Relaxed structures from a DFT study of one H2O molecule in organosilicate glass (SiCOH) with one methyl group to three Si (modelled as Si30C10O55H30)

They can include metastable forms, forms that only their symmetry keeps from distorting, and reference structures, such as a clean host or a free molecule. Many lattices were held, and may come from another functional. Learned potentials proposed many of the starting structures, and made any amorphous part.

A cell of the film with one added H2O (10 C, 32 H, 56 O and 30 Si atoms), relaxed in r2SCAN+rVV10:
128
Lattice="11.9512 -0.0943 0.067 -0.0942 12.1278 0.0674 0.0664 0.0679 11.9111" pbc="T T T"
Si 2.766 2.341 0.188
O 2.621 5.847 0.169
Si 9.554 11.732 0.292
O 2.988 10.62 0.386
C 7.857 11.082 0.529
O 8.807 3.58 0.624
Si 8.381 5.157 0.646
O 3.473 1.036 0.841
O 9.743 6.053 0.838
H 7.875 10.037 0.852
O 1.827 2.998 1.31
O 0.347 6.845 1.264
H 7.303 11.666 1.27
O 11.553 4.278 1.477
Si 2.729 11.772 1.494
O 10.473 11.525 1.633
O 1.122 12.012 1.597
Si 11.054 5.787 1.74
H 6.294 4.883 1.881
C 7.215 5.458 2.031
O 11.52 1.791 2.117
Si 0.461 3.217 2.106
H 6.944 6.517 2.092
Si 11.771 0.207 2.269
H 4.429 2.279 2.96
H 7.653 5.16 2.99
H 9.809 8.601 3.07
H 4.462 10.983 3.054
C 3.39 11.198 3.103
H 5.423 0.862 3.317
O 10.648 5.954 3.297
H 6.12 2.481 3.43
H 11.538 8.491 3.437
H 2.882 10.259 3.358
H 8.646 10.91 3.369
C 5.215 1.889 3.615
O 0.857 3.597 3.62
H 10.708 10.032 3.592
C 10.596 8.961 3.741
H 5.373 6.177 3.82
H 8.095 0.323 3.886
H 3.207 11.904 3.917
O 11.723 12.029 3.921
H 7.045 10.97 4.122
C 8.062 11.377 4.165
H 2.075 7.194 4.745
O 2.698 5.095 4.755
Si 10.574 5.663 4.886
C 5.202 6.401 4.876
H 4.734 7.388 4.939
Si 1.276 4.352 4.976
O 2.248 8.124 4.953
O 10.808 2.017 5.152
O 9.643 4.372 5.205
Si 11.439 0.527 5.293
O 0.137 5.45 5.339
Si 4.791 2.091 5.39
H 6.174 6.435 5.379
H 1.458 8.436 5.421
Si 10.223 8.574 5.494
Si 4.101 5.148 5.62
O 9.955 6.961 5.633
O 4.794 3.685 5.691
O 3.333 1.485 5.823
Si 8.765 11.069 5.843
O 8.321 2.193 5.935
Si 9.753 2.942 5.965
O 10.259 11.696 6.048
O 0.836 0.703 6.111
O 8.956 9.452 6.077
O 1.425 3.289 6.182
H 4.22 9.256 6.25
O 5.875 1.325 6.324
O 11.545 8.927 6.392
Si 1.936 1.798 6.569
Si 7.385 1.258 6.887
O 7.803 11.834 6.925
O 3.698 5.5 7.142
H 4.286 10.792 7.127
C 4.397 9.706 7.231
O 10.26 3.131 7.484
H 5.425 9.498 7.542
Si 0.054 9.167 7.866
O 1.661 9.258 7.854
O 1.283 6.016 8.11
H 5.871 6.653 8.079
O 2.086 1.72 8.177
H 7.632 6.544 8.285
O 7.459 1.854 8.372
Si 2.875 5.997 8.41
Si 3.174 9.061 8.429
O 11.365 10.382 8.621
C 6.683 6.71 8.808
O 3.371 7.484 8.8
O 11.483 7.796 8.781
Si 10.692 3.666 8.943
O 10.772 5.283 8.924
H 5.15 0.451 9.081
Si 0.039 6.408 9.083
H 4.166 1.905 9.23
H 6.703 7.724 9.22
O 0.221 3.235 9.263
Si 1.101 1.898 9.457
O 6.341 3.978 9.522
O 0.073 0.664 9.55
Si 6.551 2.363 9.632
O 3.15 4.989 9.644
C 5.013 1.369 9.662
O 3.283 9.842 9.854
O 9.63 3.193 10.041
Si 11.623 11.152 10.017
Si 6.502 5.477 10.152
O 0.541 6.382 10.62
H 4.764 1.068 10.682
O 0.92 10.599 10.732
O 1.978 1.98 10.799
O 10.313 11.039 10.945
O 7.436 2.085 10.972
O 7.805 5.591 11.117
O 5.195 5.76 11.115
Si 2.302 9.878 11.136
Si 3.734 5.076 11.155
Si 8.939 2.551 11.352
H 7.376 11.203 11.493
O 3.904 3.557 11.713
O 1.958 8.392 11.654
O 9.761 1.266 11.838
Si 1.408 6.905 11.883

A cell of the film with one added H2O (10 C, 32 H, 56 O and 30 Si atoms), relaxed in r2SCAN+rVV10:
128
Lattice="11.9512 -0.0943 0.067 -0.0942 12.1278 0.0674 0.0664 0.0679 11.9111" pbc="T T T"
O 2.614 5.833 0.104
Si 2.775 2.341 0.189
Si 9.547 11.715 0.294
O 2.98 10.597 0.433
O 8.767 3.563 0.615
Si 8.38 5.151 0.613
C 7.869 11.063 0.63
O 3.495 1.034 0.82
O 9.758 6.02 0.809
H 7.908 10.033 1.001
O 1.853 2.991 1.329
O 0.358 6.801 1.268
H 7.35 11.678 1.37
O 11.551 4.239 1.478
Si 2.797 11.777 1.524
O 10.568 11.486 1.554
Si 11.054 5.751 1.732
O 1.205 11.998 1.745
H 6.285 4.936 1.84
C 7.217 5.494 1.99
H 6.968 6.558 2.04
O 11.552 1.761 2.118
Si 0.477 3.198 2.117
Si 11.798 0.18 2.285
H 7.65 5.195 2.95
H 9.773 8.563 3.043
H 4.67 11.11 2.98
H 4.285 2.638 3.071
C 3.589 11.242 3.089
H 5.295 1.193 3.206
O 10.628 5.927 3.284
H 8.703 11 3.33
H 11.502 8.463 3.401
H 3.162 10.268 3.355
H 5.997 2.787 3.488
H 10.671 10.006 3.531
C 5.099 2.174 3.638
O 0.858 3.586 3.631
C 10.563 8.939 3.702
H 5.507 5.912 3.838
H 8.159 0.411 3.861
H 3.393 11.925 3.92
O 11.625 11.996 3.934
H 7.078 11.071 4.021
C 8.1 11.459 4.114
H 4.791 7.283 4.686
O 2.711 5.038 4.787
C 5.246 6.297 4.825
Si 10.559 5.661 4.879
Si 1.263 4.35 4.99
O 10.781 2.021 5.148
O 9.617 4.378 5.212
Si 11.397 0.526 5.303
O 0.116 5.442 5.336
Si 4.735 2.162 5.44
H 6.171 6.421 5.398
Si 10.194 8.58 5.463
O 9.938 6.965 5.613
Si 4.083 5.169 5.671
O 3.291 1.495 5.825
Si 8.744 11.083 5.798
O 8.297 2.191 5.919
O 4.733 3.705 5.949
Si 9.728 2.946 5.963
O 8.904 9.464 5.999
O 0.806 0.698 6.1
O 10.216 11.721 6.097
O 1.375 3.288 6.207
O 5.847 1.309 6.258
O 11.475 8.977 6.381
H 4.583 8.897 6.525
Si 1.893 1.798 6.577
Si 7.343 1.259 6.852
O 7.745 11.819 6.882
O 3.685 5.755 7.12
H 4.354 10.574 7.053
C 4.505 9.546 7.402
O 10.227 3.121 7.486
Si 0.073 9.15 7.82
O 1.686 9.201 7.757
H 5.456 9.504 7.945
O 1.258 5.953 8.124
H 5.839 6.672 8.08
O 2.05 1.701 8.184
H 7.594 6.433 8.181
O 7.418 1.827 8.344
Si 2.842 6.012 8.446
Si 3.131 9.032 8.496
H 7.68 10.787 8.533
O 11.447 10.36 8.649
O 11.494 7.78 8.735
C 6.695 6.676 8.76
Si 10.664 3.654 8.945
O 10.737 5.272 8.933
O 3.241 7.479 8.999
H 5.153 0.407 9.092
Si 0.012 6.391 9.075
H 4.147 1.855 9.197
H 6.825 7.69 9.154
O 0.193 3.223 9.268
O 7.64 10.251 9.341
Si 1.08 1.894 9.473
O 6.339 3.95 9.518
O 0.061 0.654 9.592
C 4.994 1.337 9.65
Si 6.529 2.333 9.623
O 3.182 4.925 9.595
H 8.541 10.276 9.697
O 3.136 9.916 9.859
O 9.607 3.164 10.04
Si 11.605 11.142 10.048
Si 6.509 5.462 10.118
O 0.505 6.392 10.615
H 4.735 1.049 10.67
O 1.964 1.99 10.81
O 0.827 10.618 10.893
O 10.217 11.037 10.877
O 7.421 2.038 10.954
Si 3.746 5.057 11.116
O 7.815 5.581 11.08
O 5.201 5.751 11.082
Si 2.236 9.891 11.197
Si 8.912 2.525 11.351
H 7.349 11.133 11.616
O 3.915 3.55 11.703
O 1.93 8.39 11.687
O 9.74 1.253 11.863
Si 1.396 6.89 11.87

A cell of the film with one added H2O (10 C, 32 H, 56 O and 30 Si atoms), relaxed in r2SCAN+rVV10:
128
Lattice="11.9512 -0.0943 0.067 -0.0942 12.1278 0.0674 0.0664 0.0679 11.9111" pbc="T T T"
O 2.631 5.845 0.116
Si 2.785 2.35 0.184
Si 9.552 11.747 0.284
O 2.995 10.618 0.41
O 8.814 3.603 0.548
Si 8.407 5.193 0.595
C 7.857 11.129 0.593
O 3.504 1.049 0.828
O 9.779 6.056 0.821
H 7.867 10.084 0.92
O 1.846 3.002 1.31
O 0.379 6.814 1.266
H 7.36 11.732 1.359
O 11.545 4.253 1.492
Si 2.781 11.79 1.505
O 10.528 11.527 1.581
Si 11.074 5.775 1.747
O 1.18 12.021 1.661
H 6.32 4.895 1.816
C 7.246 5.453 1.989
O 11.549 1.78 2.143
H 8.653 2.72 2.132
Si 0.487 3.215 2.119
H 6.99 6.511 2.099
Si 11.799 0.189 2.276
H 7.688 5.102 2.929
O 8.665 2.24 2.978
H 4.587 11.085 3.026
H 9.608 2.078 3.124
H 4.397 2.628 3.083
H 9.72 8.557 3.086
C 3.506 11.241 3.096
H 5.299 1.113 3.239
O 10.66 5.948 3.299
H 3.047 10.277 3.348
H 11.459 8.514 3.409
H 8.519 10.835 3.391
H 6.112 2.638 3.557
O 0.878 3.598 3.627
H 10.579 10.028 3.56
C 5.16 2.104 3.671
C 10.511 8.957 3.73
H 5.537 5.828 3.833
H 7.952 0.247 3.884
H 3.298 11.932 3.917
O 11.693 11.992 3.923
H 6.947 10.869 4.199
C 7.952 11.31 4.194
H 4.883 7.221 4.696
O 2.735 5.031 4.795
C 5.304 6.219 4.825
Si 10.583 5.657 4.894
Si 1.287 4.345 4.995
O 10.767 1.99 5.106
O 9.641 4.373 5.208
Si 11.396 0.498 5.289
O 0.141 5.434 5.348
H 6.241 6.305 5.384
Si 4.751 2.103 5.46
Si 10.195 8.573 5.498
O 9.962 6.953 5.637
Si 4.112 5.125 5.676
O 3.295 1.438 5.825
Si 8.709 11.036 5.849
Si 9.73 2.929 5.939
O 8.302 2.184 5.969
O 4.723 3.649 5.965
O 10.203 11.677 6.031
O 0.783 0.687 6.119
O 8.914 9.422 6.096
O 1.399 3.265 6.194
O 5.853 1.269 6.31
H 4.47 8.984 6.417
O 11.505 8.969 6.377
Si 1.9 1.769 6.573
Si 7.36 1.233 6.889
H 4.291 10.641 7.014
O 7.777 11.81 6.95
O 3.728 5.73 7.122
C 4.463 9.603 7.319
O 10.297 3.11 7.444
Si 0.075 9.163 7.824
O 1.688 9.226 7.783
H 5.456 9.545 7.776
O 1.294 5.978 8.119
H 5.85 6.7 8.07
O 2.063 1.689 8.181
H 7.613 6.562 8.232
O 7.421 1.835 8.373
Si 2.879 6.025 8.436
Si 3.152 9.054 8.474
O 11.432 10.373 8.635
O 11.508 7.787 8.74
C 6.68 6.738 8.779
Si 10.7 3.656 8.903
O 10.774 5.274 8.905
H 5.056 0.541 9.012
O 3.297 7.499 8.956
Si 0.041 6.4 9.065
H 6.73 7.747 9.201
H 4.125 2.012 9.271
O 0.217 3.228 9.27
Si 1.095 1.89 9.469
O 6.369 3.998 9.509
O 0.069 0.659 9.59
C 4.964 1.428 9.648
Si 6.529 2.378 9.621
O 3.207 4.953 9.603
O 3.202 9.913 9.854
O 9.609 3.177 9.975
Si 11.609 11.144 10.038
Si 6.519 5.502 10.123
O 0.529 6.396 10.61
H 4.736 1.078 10.657
O 1.985 1.993 10.802
O 0.862 10.607 10.836
O 10.256 11.047 10.908
O 7.42 2.082 10.957
Si 3.762 5.073 11.127
O 7.836 5.642 11.071
O 5.219 5.767 11.101
Si 2.267 9.897 11.172
Si 8.933 2.544 11.29
H 7.333 11.26 11.585
O 3.926 3.564 11.709
O 1.96 8.397 11.671
O 9.763 1.285 11.825
Si 1.415 6.903 11.866

A cell of the film with one added H2O (10 C, 32 H, 56 O and 30 Si atoms), relaxed in r2SCAN+rVV10:
128
Lattice="11.9512 -0.0943 0.067 -0.0942 12.1278 0.0674 0.0664 0.0679 11.9111" pbc="T T T"
O 2.632 5.835 0.129
Si 2.788 2.344 0.204
Si 9.561 11.723 0.299
O 3.006 10.617 0.395
O 8.81 3.584 0.613
Si 8.408 5.166 0.629
C 7.875 11.059 0.58
O 3.499 1.032 0.831
O 9.782 6.044 0.824
H 7.909 10.018 0.915
O 0.389 6.832 1.272
H 7.329 11.646 1.324
O 1.88 3 1.354
O 11.592 4.267 1.466
Si 2.777 11.768 1.51
O 10.525 11.517 1.608
Si 11.082 5.769 1.739
O 1.175 12.003 1.661
H 6.321 4.924 1.861
C 7.248 5.487 2.014
O 11.559 1.783 2.111
Si 0.493 3.212 2.119
H 6.992 6.549 2.079
Si 11.802 0.198 2.281
H 1.562 7.561 2.742
H 4.333 2.445 3.032
H 7.685 5.178 2.97
H 9.818 8.563 3.041
H 4.574 11.031 3.019
C 3.494 11.19 3.092
H 5.348 1.018 3.269
O 10.682 5.938 3.295
H 3.034 10.22 3.319
H 8.644 10.945 3.346
H 6.035 2.632 3.473
O 2.137 7.787 3.49
H 11.545 8.526 3.466
C 5.139 2.021 3.64
O 0.855 3.606 3.637
H 10.652 10.034 3.562
C 10.574 8.962 3.724
H 5.475 5.946 3.822
H 8.105 0.362 3.869
H 2.35 6.933 3.895
H 3.288 11.866 3.927
O 11.703 12.029 3.934
H 7.033 11.019 4.073
C 8.054 11.412 4.136
H 4.765 7.295 4.704
O 2.683 5.098 4.785
C 5.228 6.31 4.821
Si 10.563 5.661 4.888
Si 1.258 4.35 5.006
O 10.79 2.02 5.154
O 9.615 4.374 5.188
Si 11.412 0.524 5.304
Si 4.746 2.103 5.432
O 0.104 5.42 5.38
H 6.161 6.426 5.382
Si 10.193 8.581 5.476
O 9.932 6.962 5.611
Si 4.083 5.153 5.652
O 3.305 1.444 5.844
O 4.714 3.674 5.842
Si 8.734 11.069 5.817
O 8.302 2.196 5.934
Si 9.732 2.949 5.957
O 8.902 9.45 6.029
O 0.797 0.702 6.139
O 10.223 11.698 6.051
O 1.43 3.28 6.202
O 5.857 1.317 6.311
H 4.375 9.025 6.346
O 11.474 8.959 6.398
Si 1.913 1.78 6.593
Si 7.366 1.251 6.877
O 7.768 11.825 6.902
H 4.289 10.651 7.032
O 3.705 5.662 7.133
C 4.436 9.593 7.279
O 10.241 3.149 7.476
H 5.443 9.476 7.688
Si 0.061 9.162 7.835
O 1.673 9.22 7.792
O 1.275 5.972 8.129
H 5.867 6.687 8.09
O 2.074 1.71 8.201
H 7.63 6.56 8.255
O 7.448 1.835 8.367
Si 2.862 6.004 8.44
Si 3.147 9.041 8.456
O 11.424 10.38 8.636
C 6.695 6.729 8.801
O 11.499 7.792 8.765
Si 10.678 3.664 8.94
O 10.754 5.282 8.94
O 3.298 7.482 8.929
H 5.079 0.524 9.014
Si 0.028 6.402 9.081
H 6.736 7.737 9.226
H 4.148 1.997 9.264
O 0.206 3.231 9.26
Si 1.092 1.903 9.482
O 6.377 3.988 9.503
O 0.076 0.663 9.595
C 4.987 1.415 9.645
Si 6.55 2.369 9.623
O 3.184 4.945 9.62
O 3.222 9.891 9.841
O 9.619 3.172 10.034
Si 11.621 11.146 10.039
Si 6.528 5.486 10.138
O 0.526 6.389 10.623
H 4.756 1.071 10.656
O 1.965 2.016 10.826
O 0.885 10.601 10.815
O 10.28 11.039 10.925
O 7.424 2.081 10.97
Si 3.76 5.06 11.135
O 7.831 5.608 11.102
O 5.215 5.755 11.098
Si 2.286 9.89 11.158
Si 8.929 2.542 11.351
H 7.375 11.162 11.555
O 3.931 3.553 11.717
O 1.97 8.392 11.663
O 9.742 1.26 11.857
Si 1.427 6.9 11.861

A cell of the film with one added H2O (10 C, 32 H, 56 O and 30 Si atoms), relaxed in r2SCAN+rVV10:
128
Lattice="11.9512 -0.0943 0.067 -0.0942 12.1278 0.0674 0.0664 0.0679 11.9111" pbc="T T T"
O 2.607 5.781 0.128
Si 2.802 2.347 0.178
O 2.979 10.674 0.294
Si 9.552 11.73 0.259
O 8.832 3.596 0.572
Si 8.42 5.173 0.626
C 7.875 11.083 0.617
O 3.549 1.048 0.787
O 9.786 6.061 0.831
H 7.91 10.04 0.948
O 0.386 6.867 1.221
O 1.874 2.981 1.327
O 11.622 4.299 1.44
H 7.365 11.676 1.382
Si 2.774 11.795 1.445
O 1.294 0.044 1.527
O 10.587 11.509 1.518
H 0.127 9.821 1.585
Si 11.098 5.791 1.728
H 6.348 4.878 1.862
C 7.268 5.449 2.024
H 0.86 8.547 1.984
O 11.509 1.823 2.104
Si 0.493 3.224 2.098
H 6.997 6.506 2.115
O 0.908 9.512 2.068
Si 11.808 0.243 2.235
H 4.591 11.066 2.928
H 7.712 5.124 2.972
C 3.511 11.215 3.018
H 4.287 2.552 3.065
H 5.298 1.112 3.221
H 9.345 8.591 3.176
O 10.718 5.966 3.29
H 11.105 8.467 3.334
H 3.045 10.254 3.254
H 8.341 10.836 3.415
H 5.996 2.71 3.501
H 10.34 10.024 3.539
C 5.098 2.096 3.645
O 0.849 3.617 3.617
C 10.218 8.959 3.728
H 5.422 5.829 3.754
H 3.313 11.897 3.85
O 11.68 12.009 3.873
H 7.929 0.295 3.95
C 7.852 11.35 4.243
H 6.811 11.006 4.289
H 4.866 7.213 4.693
O 2.685 5.041 4.823
C 5.262 6.196 4.769
Si 10.56 5.651 4.878
Si 1.247 4.33 5.005
O 10.755 1.978 5.109
O 9.615 4.351 5.13
Si 11.374 0.482 5.25
H 6.233 6.24 5.274
Si 4.713 2.09 5.442
O 0.093 5.407 5.386
Si 10.062 8.564 5.508
O 9.89 6.929 5.619
Si 4.087 5.12 5.663
O 3.269 1.408 5.81
O 8.27 2.194 5.888
Si 9.712 2.927 5.908
O 4.682 3.635 5.943
Si 8.66 11.045 5.877
O 10.175 11.648 5.971
O 0.754 0.65 6.098
O 1.369 3.227 6.181
O 8.814 9.43 6.16
O 5.837 1.272 6.279
O 11.407 8.955 6.333
H 4.463 9.03 6.366
Si 1.871 1.73 6.557
Si 7.341 1.279 6.869
H 4.258 10.681 6.97
O 7.778 11.864 6.985
O 3.764 5.736 7.118
C 4.431 9.642 7.272
O 10.223 3.126 7.426
O 1.653 9.19 7.648
Si 0.043 9.138 7.758
H 5.412 9.587 7.754
O 1.315 5.949 8.098
H 5.865 6.748 8.114
O 2.051 1.641 8.163
O 7.411 1.94 8.324
H 7.626 6.617 8.291
Si 2.899 6.039 8.42
Si 3.097 9.077 8.394
O 11.434 10.344 8.607
O 11.51 7.756 8.685
C 6.687 6.786 8.832
Si 10.677 3.63 8.889
O 10.79 5.246 8.887
O 3.279 7.534 8.906
H 5.089 0.567 8.971
Si 0.052 6.377 9.028
H 4.135 2.026 9.219
O 0.184 3.152 9.216
H 6.729 7.793 9.259
Si 1.101 1.849 9.463
O 6.354 4.043 9.53
O 0.132 0.581 9.641
C 4.976 1.451 9.608
Si 6.528 2.423 9.608
O 3.238 4.987 9.6
O 3.07 9.966 9.753
O 9.607 3.172 9.987
Si 11.588 11.078 10.034
Si 6.52 5.537 10.163
H 4.733 1.095 10.611
O 0.532 6.393 10.577
O 1.991 2.032 10.787
O 7.416 2.1 10.94
O 0.745 10.445 10.89
O 10.202 11.03 10.859
Si 3.775 5.066 11.131
O 7.834 5.649 11.114
O 5.215 5.795 11.138
Si 2.234 9.871 11.136
Si 8.926 2.551 11.312
O 2.081 8.332 11.597
H 7.337 11.194 11.616
O 3.949 3.557 11.696
O 9.735 1.265 11.819
Si 1.442 6.881 11.818

A cell of the film with one added H2O (10 C, 32 H, 56 O and 30 Si atoms), relaxed in r2SCAN+rVV10:
128
Lattice="11.9512 -0.0943 0.067 -0.0942 12.1278 0.0674 0.0664 0.0679 11.9111" pbc="T T T"
O 2.646 5.879 0.114
O 10.361 8.741 0.109
O 9.604 1.24 0.221
Si 2.806 2.36 0.195
H 10.085 7.818 0.227
Si 9.587 11.742 0.349
O 3 10.641 0.423
O 8.697 3.64 0.65
Si 8.361 5.228 0.629
C 7.94 10.993 0.649
O 9.78 6.047 0.83
H 10.989 8.913 0.824
O 3.518 1.069 0.865
H 8.037 9.947 0.948
O 1.839 3.022 1.29
O 0.38 6.748 1.318
H 7.38 11.541 1.411
O 11.497 4.189 1.475
O 10.66 11.451 1.563
Si 2.861 11.789 1.555
Si 11.063 5.709 1.767
H 6.266 5.099 1.858
O 1.281 11.974 1.87
C 7.211 5.634 1.997
H 6.992 6.705 2.033
Si 0.484 3.191 2.117
O 11.609 1.728 2.179
Si 11.849 0.148 2.347
H 4.824 11.128 2.884
H 4.447 2.639 3.044
H 7.639 5.336 2.961
H 9.771 8.552 3.06
C 3.748 11.225 3.057
H 5.445 1.193 3.239
O 10.616 5.884 3.309
H 3.364 10.231 3.313
H 11.501 8.413 3.43
H 8.774 11.002 3.372
H 6.142 2.787 3.532
H 10.702 9.98 3.534
O 0.876 3.649 3.606
C 5.236 2.18 3.652
C 10.57 8.917 3.714
H 8.28 0.44 3.887
H 5.508 6.013 3.867
H 3.579 11.878 3.917
H 7.146 11.138 4.043
O 11.622 11.968 3.994
C 8.18 11.489 4.147
O 2.739 5.08 4.772
H 4.797 7.35 4.77
Si 10.576 5.657 4.915
C 5.256 6.361 4.871
Si 1.292 4.389 4.973
O 10.819 2.015 5.21
O 9.662 4.37 5.289
O 0.151 5.48 5.342
Si 11.428 0.515 5.366
Si 4.794 2.187 5.437
H 6.186 6.467 5.439
Si 10.193 8.58 5.481
O 9.937 6.964 5.627
Si 4.098 5.198 5.678
O 3.332 1.522 5.76
O 4.762 3.737 5.925
Si 8.773 11.098 5.851
O 8.326 2.196 5.962
Si 9.763 2.933 6.031
O 8.911 9.469 6.016
O 0.86 0.709 6.13
O 1.407 3.308 6.169
O 10.252 11.718 6.179
O 5.867 1.349 6.317
O 11.471 8.979 6.397
Si 1.953 1.83 6.548
H 4.487 8.953 6.505
Si 7.372 1.258 6.893
O 7.752 11.825 6.904
O 3.674 5.738 7.138
H 4.244 10.613 7.072
C 4.433 9.583 7.398
O 10.242 3.091 7.564
Si 0.038 9.124 7.849
O 1.652 9.157 7.788
H 5.41 9.559 7.888
H 5.834 6.691 8.078
O 2.173 1.799 8.15
O 1.254 5.936 8.167
H 7.598 6.513 8.187
O 7.463 1.836 8.383
Si 2.84 6.002 8.469
Si 3.098 9.022 8.519
O 11.447 7.732 8.718
O 11.43 10.32 8.698
C 6.686 6.717 8.76
H 5.106 0.522 9.042
Si 10.703 3.611 9.022
O 10.743 5.232 9.022
O 3.252 7.47 9.015
Si 0.004 6.376 9.112
H 6.774 7.729 9.169
H 4.179 2.003 9.258
O 0.258 3.22 9.291
Si 1.186 1.909 9.437
O 0.224 0.632 9.455
O 6.422 3.987 9.542
Si 6.576 2.364 9.647
O 3.2 4.923 9.62
C 5.008 1.421 9.66
O 3.096 9.899 9.884
Si 11.622 11.188 10.039
Si 6.536 5.505 10.126
O 9.696 3.093 10.154
O 0.517 6.427 10.647
H 4.761 1.09 10.671
O 2.045 1.982 10.794
O 10.238 11.324 10.831
O 0.806 10.663 10.945
O 7.44 2.047 10.99
Si 3.768 5.082 11.136
O 7.84 5.689 11.086
O 5.224 5.776 11.087
Si 2.206 9.921 11.231
Si 8.911 2.537 11.455
H 7.431 11.097 11.629
O 3.946 3.583 11.741
O 1.896 8.433 11.775
Si 1.405 6.911 11.905

A cell of the film with one added H2O (10 C, 32 H, 56 O and 30 Si atoms), relaxed in r2SCAN+rVV10:
128
Lattice="12.0529 -0.1665 0.149 -0.1665 11.8521 0.194 0.1479 0.1981 12.4905" pbc="T T T"
O 10.45 0.085 0.259
H 2.924 3.974 0.548
O 3.792 9.145 0.538
C 8.371 9.482 0.494
H 9.448 9.653 0.512
O 4.24 1.181 0.692
Si 2.657 1.558 0.752
Si 8.73 5.38 0.786
H 7.895 10.336 0.979
O 5.649 7.356 1.131
H 8.151 8.597 1.096
O 6.676 2.081 1.186
C 2.381 3.31 1.23
H 1.316 3.567 1.181
H 10.246 7.264 1.222
O 9.335 2.139 1.435
Si 10.142 0.765 1.69
Si 5.467 1.151 1.716
H 2.771 6.354 1.674
Si 4.384 8.198 1.724
O 1.907 0.532 1.793
O 7.946 4.323 1.75
C 9.71 6.526 1.825
Si 7.933 2.738 1.974
O 5.853 11.488 2.118
H 2.737 3.504 2.246
H 10.451 5.933 2.373
C 3.116 7.073 2.423
O 11.497 1.083 2.518
H 9.1 7.058 2.562
O 9.029 11.599 2.689
H 2.253 7.637 2.788
Si 0.754 0.454 2.929
O 4.951 9.132 2.947
O 4.939 1.685 3.165
H 11.794 7.695 3.199
H 3.527 6.514 3.27
Si 5.741 10.462 3.374
O 0.14 10.782 3.436
O 7.802 2.377 3.532
O 7.235 10.108 3.896
Si 8.623 10.928 4.099
O 1.278 1.151 4.284
C 11.791 7.894 4.273
H 0.734 7.85 4.527
O 9.777 9.911 4.541
Si 4.971 0.982 4.634
Si 11.392 9.642 4.629
O 4.917 11.22 4.565
H 11.066 7.221 4.74
H 3.52 9.038 4.756
O 8.583 0.288 4.973
Si 7.812 1.72 4.996
O 3.662 1.394 5.441
H 6.292 7.779 5.436
O 2.847 8.748 5.387
O 6.274 1.487 5.454
H 1.808 3.929 5.596
Si 2.055 1.476 5.671
O 8.561 2.765 5.947
H 6.696 6.124 5.92
H 5.009 6.687 5.978
C 6.051 6.98 6.144
O 11.803 10.035 6.145
H 3.032 9.254 6.196
C 1.54 3.123 6.286
H 0.454 3.142 6.426
O 1.73 0.352 6.791
H 11.983 6.665 7.026
H 2.005 3.327 7.256
Si 8.939 3.208 7.443
O 9.734 4.612 7.405
H 0.746 5.457 7.639
Si 11.31 10.11 7.671
C 0.047 6.279 7.814
Si 6.299 7.554 7.869
O 3.186 10.285 7.917
O 10.479 11.468 7.927
O 7.759 8.267 8.014
O 10.368 8.847 7.998
O 9.876 2.057 8.107
O 5.175 8.665 8.246
Si 1.904 11.237 8.215
O 8.086 0.083 8.301
O 7.576 3.334 8.304
H 3.616 4.679 8.371
H 0.497 6.961 8.543
O 0.596 10.294 8.451
Si 9.627 0.522 8.566
Si 10.492 5.48 8.576
Si 9.142 8.215 8.844
O 6.188 6.312 8.92
Si 4.452 9.936 8.895
O 5.404 11.246 8.91
H 3.088 6.19 9.124
O 9.519 6.669 9.111
O 2.439 0.245 9.349
C 3.572 5.227 9.318
Si 6.722 11.86 9.607
Si 7.16 3.022 9.843
O 10.688 4.477 9.831
O 6.619 1.503 9.971
H 2.944 4.655 10.009
Si 5.276 5.459 9.964
O 9.832 0.419 10.172
O 8.995 9.059 10.216
O 5.981 4.024 10.252
O 3.931 9.58 10.378
O 0.236 0.373 10.646
H 1.298 7.995 10.672
Si 1.823 0.251 10.849
O 8.479 3.227 10.767
O 7.157 10.909 10.826
Si 9.989 3.743 11.079
O 6.663 8.398 11.244
Si 10.918 0.869 11.278
Si 7.849 9.519 11.29
O 10.955 2.48 11.398
O 5.241 6.228 11.408
H 2.516 7.01 11.508
C 1.926 7.93 11.567
O 2.29 1.523 11.718
Si 3.001 9.418 11.7
O 2.063 10.746 11.813
Si 6.364 7.109 12.171
O 9.915 4.776 12.314
O 7.75 6.302 12.361
H 1.26 7.854 12.434
